Relaxed point defects in ScTaW2C4 (R-3m)

Each is one defect in a periodic cell, named by the atoms that it adds and removes. Nearby atoms may have rearranged, and its site needn't be the most stable one. Unless it was free, the lattice is the bulk crystal's, which may come from another functional.

Cu in place of one Sc atom (C36CuSc8Ta9W18), relaxed in r2SCAN:
72
Lattice="-1.5625 -0.9021 -10.3284 -7.8127 0.9021 10.3284 10.9378 6.315 -20.6567" pbc="T T T"
C 6.247 3.628 -24.541
W 6.308 5.369 -23.262
W 9.352 5.524 -23.299
C 4.677 4.509 -22.06
C 7.807 4.524 -22.061
Sc 6.258 3.612 -20.676
Sc 3.119 3.637 -20.598
C 3.12 5.425 -19.221
C 6.25 5.424 -19.25
C 9.394 5.428 -19.227
W 1.483 4.635 -18.113
W 4.809 4.544 -17.999
C 3.121 3.626 -16.786
C 1.558 6.309 -16.766
C 4.694 6.324 -16.759
C 7.817 6.343 -16.778
Ta 1.574 2.707 -15.524
Ta 4.689 2.708 -15.489
Ta -0.02 5.395 -15.502
Ta 3.101 5.39 -15.465
Ta 6.251 5.422 -15.529
C 3.137 1.824 -14.261
C -0.015 1.794 -14.206
C 1.57 4.498 -14.197
C 4.682 4.504 -14.201
W 1.633 1.002 -13.012
W -0.017 3.57 -12.986
W 6.27 3.666 -12.971
W 3.173 3.465 -12.935
W 4.558 6.222 -12.913
C 3.131 5.412 -11.771
C -1.548 2.683 -11.75
C 1.572 2.708 -11.716
C 4.683 2.711 -11.73
Sc 1.576 4.54 -10.371
Sc -0.006 1.78 -10.283
Sc 3.125 1.804 -10.308
C -1.562 0.908 -8.884
C -3.113 3.609 -8.924
C -0.003 3.611 -8.938
C 3.117 3.636 -8.904
W -2.986 0.096 -7.744
W -4.699 2.655 -7.683
W 1.585 2.747 -7.67
W -1.602 2.855 -7.719
W -0.063 5.318 -7.64
C -3.113 1.815 -6.453
C 0 1.821 -6.457
C -1.572 4.493 -6.394
C 1.585 4.525 -6.449
Ta -1.534 0.927 -5.191
Ta -4.682 0.895 -5.127
Ta 1.588 0.922 -5.149
Ta -0.008 3.61 -5.133
C -6.247 -0.025 -3.877
C -3.124 -0.005 -3.895
C 0.01 0.009 -3.888
C -1.553 2.692 -3.868
W -3.239 1.776 -2.657
W 0.092 1.687 -2.542
C -7.826 0.891 -1.426
C -4.681 0.895 -1.405
C -1.55 0.893 -1.433
Sc -1.549 2.681 -0.058
Cu -9.367 0.001 0.013
Sc -6.284 0 -0.047
Sc -3.084 0.004 0.05
C -6.237 1.796 1.405
C -3.107 1.809 1.406
W -4.739 0.951 2.607
W -7.78 0.8 2.65
C -4.679 2.689 3.886

Cu in place of one Ta atom (C36CuSc9Ta8W18), relaxed in r2SCAN:
72
Lattice="-1.5625 -0.9021 -10.3284 -7.8127 0.9021 10.3284 10.9378 6.315 -20.6567" pbc="T T T"
Cu 7.802 4.516 -25.816
C 6.25 3.619 -24.518
W 6.225 5.268 -23.323
W 9.26 5.513 -23.323
C 4.671 4.521 -22.054
Sc 7.797 6.312 -20.657
Sc 3.142 3.611 -20.631
C 3.149 5.407 -19.256
C 9.377 5.415 -19.26
C 6.232 5.405 -19.232
W 3.026 1.815 -18.063
W 4.761 4.593 -18.085
W 1.595 4.659 -17.987
C 3.142 3.617 -16.779
C 1.571 6.308 -16.793
C 4.677 6.302 -16.758
C 7.821 6.322 -16.793
Ta 1.472 2.717 -15.606
Ta 6.307 5.494 -15.607
Ta 4.69 2.71 -15.465
Ta 3.075 5.336 -15.376
C 0.014 1.798 -14.201
C 3.114 1.816 -14.227
C 1.561 4.508 -14.191
C 4.706 4.527 -14.225
W 3.183 3.496 -12.956
W 6.121 3.627 -12.964
W 0.149 3.667 -13.002
W 4.622 6.236 -12.898
C -0.003 -0.001 -11.779
C -1.566 2.683 -11.756
C 3.151 5.424 -11.751
C 1.568 2.694 -11.731
C 4.694 2.712 -11.658
C 0.006 5.414 -11.722
Sc -1.552 4.492 -10.359
Sc -1.565 -0.88 -10.297
Sc 0.025 1.807 -10.347
Sc 3.129 1.806 -10.327
Sc 1.585 4.518 -10.326
C -1.552 0.929 -8.899
C -3.114 3.614 -8.875
C -0.012 3.6 -8.933
C 3.142 3.597 -8.892
W -1.527 2.614 -7.761
W -3.264 -0.055 -7.652
W 1.49 2.601 -7.697
W 0.122 5.316 -7.659
C -3.132 1.815 -6.453
C -1.557 4.5 -6.453
C 1.557 4.51 -6.467
C 0 1.827 -6.431
Ta -1.518 0.82 -5.281
Ta -4.589 0.896 -5.048
Ta -0.036 3.694 -5.045
C -6.26 -0.005 -3.875
C -3.112 0.005 -3.859
C 0.001 0.015 -3.873
C -1.555 2.688 -3.896
W -6.145 1.796 -2.591
W -3.044 1.914 -2.629
W -0.029 1.9 -2.565
C -4.697 0.917 -1.434
C -1.543 0.915 -1.393
Sc -6.259 0.001 -0.023
Sc -1.581 2.707 0.021
C -6.249 1.802 1.332
C -3.123 1.821 1.406
W -7.677 0.887 2.637
W -4.738 1.019 2.63
C -4.669 2.699 3.901
Ta -6.245 1.805 5.138

Cu in place of one W atom (C36CuSc9Ta9W17), relaxed in r2SCAN:
72
Lattice="-1.5625 -0.9021 -10.3284 -7.8127 0.9021 10.3284 10.9378 6.315 -20.6567" pbc="T T T"
Sc 9.38 5.415 -30.922
C 9.374 5.412 -27.13
Ta 7.861 4.539 -25.767
C 6.234 3.599 -24.545
W 6.314 5.397 -23.31
Cu 9.412 5.434 -22.893
C 4.683 4.492 -22.089
C 7.772 4.487 -22.074
Sc 3.139 3.6 -20.63
Sc 6.251 3.609 -20.607
C 6.241 5.413 -19.254
C 4.699 2.713 -19.216
C 3.133 5.412 -19.238
C 9.374 5.412 -19.241
W 3.148 1.817 -18.008
W 1.534 4.416 -18.037
W 7.851 4.533 -17.996
W 4.627 4.569 -18.029
C 3.138 3.625 -16.777
C 6.246 3.606 -16.783
C 4.687 6.308 -16.762
C 7.827 6.321 -16.766
Ta 1.588 2.682 -15.547
Ta 4.709 2.718 -15.485
Ta 3.097 5.428 -15.463
Ta 6.274 5.439 -15.505
C 0.014 1.799 -14.222
C 3.115 1.798 -14.248
C 1.566 4.496 -14.225
C 4.711 4.514 -14.213
W 1.604 0.926 -12.98
W 3.1 3.567 -13.008
W 0.018 3.672 -12.982
W 6.249 3.608 -12.861
W 4.54 6.257 -12.915
C -0.018 -0.011 -11.775
C -1.581 2.712 -11.76
C 1.559 2.692 -11.748
C 4.707 2.718 -11.749
C 3.193 5.384 -11.726
Sc -0.002 1.806 -10.384
Sc 1.564 4.505 -10.369
Sc -3.126 1.821 -10.302
Sc 3.124 1.804 -10.309
C -1.559 0.909 -8.909
C 1.555 0.898 -8.94
C -0.004 3.601 -8.926
C 3.118 3.621 -8.939
W -3.222 0.022 -7.708
W 0.094 0.054 -7.699
W -1.543 2.625 -7.7
W 1.492 2.742 -7.708
C 3.126 1.805 -6.513
C -3.104 1.807 -6.449
C -0.006 1.807 -6.434
C 1.574 4.52 -6.438
Ta -4.696 0.937 -5.219
Ta 1.612 0.931 -5.243
Ta 0.035 3.616 -5.177
Ta -1.563 0.871 -5.135
C -6.248 0.015 -3.894
C -3.136 0.01 -3.896
C 0.029 0.017 -3.913
C -1.548 2.725 -3.885
W -3.173 1.804 -2.68
W -0.124 1.705 -2.586
C -4.702 0.907 -1.419
C -1.554 0.975 -1.397
Sc -6.25 -0.002 -0.055
Sc -3.129 0.004 -0.041
C -3.118 1.792 1.389
W -4.692 0.824 2.621

Cu in place of one C atom (C35CuSc9Ta9W18), relaxed in r2SCAN:
72
Lattice="-1.5625 -0.9021 -10.3284 -7.8127 0.9021 10.3284 10.9378 6.315 -20.6567" pbc="T T T"
Sc 9.384 5.418 -30.911
Cu 9.384 5.418 -27.161
Ta 7.699 4.445 -25.716
C 6.208 3.584 -24.529
W 6.271 5.39 -23.28
W 9.418 5.437 -23.238
C 4.69 4.512 -22.073
C 7.808 4.508 -22.049
Sc 4.695 6.309 -20.695
Sc 7.812 6.303 -20.679
Sc 6.252 3.61 -20.641
C 6.242 5.412 -19.261
C 4.7 2.713 -19.213
C 3.133 5.407 -19.242
C 9.387 5.42 -19.218
W 1.573 4.328 -18.138
W 4.688 4.545 -18.059
W 3.104 1.792 -17.98
W 7.773 4.488 -17.987
C 3.101 3.632 -16.782
C 6.253 3.61 -16.777
C 4.665 6.305 -16.769
C 7.844 6.335 -16.772
Ta 4.716 2.723 -15.562
Ta 1.572 2.703 -15.453
Ta 6.244 5.436 -15.494
Ta 3.202 5.351 -15.335
C -0.004 1.793 -14.202
C 3.138 1.812 -14.24
C 1.551 4.519 -14.188
C 4.719 4.487 -14.185
W 1.581 0.913 -12.997
W 3.106 3.514 -12.956
W -0.009 3.638 -12.952
W 6.26 3.614 -12.956
W 4.658 6.355 -12.935
C -0.011 -0.006 -11.732
C -1.56 2.707 -11.745
C 1.559 2.708 -11.743
C 4.68 2.702 -11.729
C 3.126 5.418 -11.748
Sc -0.002 1.814 -10.367
Sc 1.552 4.517 -10.351
Sc 4.696 4.506 -10.363
Sc 3.12 1.801 -10.318
C 1.592 0.919 -8.967
C 3.123 3.583 -8.973
C -1.564 0.913 -8.913
C -0.005 3.602 -8.933
W -3.278 0.1 -7.81
W 0.197 0.114 -7.781
W -1.533 2.689 -7.731
W 1.512 2.77 -7.684
C -3.117 1.772 -6.453
C 3.128 1.806 -6.454
C -0.02 1.79 -6.441
C 1.596 4.528 -6.443
Ta 1.575 0.909 -5.227
Ta 0.017 3.591 -5.165
Ta -4.686 0.912 -5.125
Ta -1.578 1 -5.007
C -6.263 0.002 -3.874
C -3.123 -0.014 -3.86
C 0.017 0.01 -3.88
C -1.567 2.745 -3.857
W -3.217 1.835 -2.628
W 0.02 1.758 -2.606
C -4.688 0.899 -1.415
C -1.558 0.901 -1.419
Sc -1.562 2.716 -0.034
C -3.148 1.815 1.356
W -4.658 0.826 2.644
